Relaxed surfaces of ErRuSi (P4/nmm)

Miller indices refer to the conventional cell with roughly a = 4.2 Å, c = 6.4 Å. A slab's termination, or an adsorbate's site, needn't be the most stable one. Unless it was free, the lattice is the bulk crystal's, which may come from another functional.

A (001) slab with N added as an adsorbate (Er8NRu8Si8), relaxed in RPBE with the first 14 atoms held:
25
Lattice="4.2259 4.2259 0 -4.2259 4.2259 0 0 0 25.9186" pbc="T T F"
Er 1.056 1.056 6.48
Er 1.056 5.282 6.48
Si -1.056 3.169 7.2
Si 3.169 3.169 7.2
Ru -1.056 1.056 8.445
Ru -3.169 3.169 8.445
Ru 1.056 3.169 8.445
Ru -1.056 5.282 8.445
Si 1.056 1.056 9.718
Si 1.056 5.282 9.718
Er -1.056 3.169 10.558
Er 3.169 3.169 10.558
Er 1.056 1.056 12.86
Er 1.056 5.282 12.86
Si -1.069 3.229 13.713
Si -1.069 7.336 13.713
Ru 3.115 5.282 14.824
Ru 1.035 3.162 14.961
Ru -1.104 5.282 15.048
Ru 1.035 7.403 14.961
Si 1.021 5.282 16.137
Si 1.041 1.056 16.164
Er -0.892 2.927 17.09
Er 3.334 3.412 17.09
N 0.148 1.056 17.703

A (001) slab with N added as an adsorbate (Er8NRu8Si8), relaxed in RPBE with the first 14 atoms held:
25
Lattice="4.2259 4.2259 0 -4.2259 4.2259 0 0 0 25.9186" pbc="T T F"
Er 1.056 1.056 6.48
Er 1.056 5.282 6.48
Si -1.056 3.169 7.2
Si 3.169 3.169 7.2
Ru -1.056 1.056 8.445
Ru -3.169 3.169 8.445
Ru 1.056 3.169 8.445
Ru -1.056 5.282 8.445
Si 1.056 1.056 9.718
Si 1.056 5.282 9.718
Er -1.056 3.169 10.558
Er 3.169 3.169 10.558
Er 1.056 1.056 12.86
Er 1.056 5.282 12.86
Si 3.13 3.13 13.699
Si -1.039 3.187 13.714
Ru 3.142 5.262 14.885
Ru 1.036 7.368 14.885
Ru 1.046 3.142 14.995
Ru -1.084 5.271 14.995
Si 1.036 5.262 16.146
Si 1.057 1.057 16.169
Er -1.126 3.1 16.995
Er 3.388 3.388 17.153
N 0.638 0.638 17.8
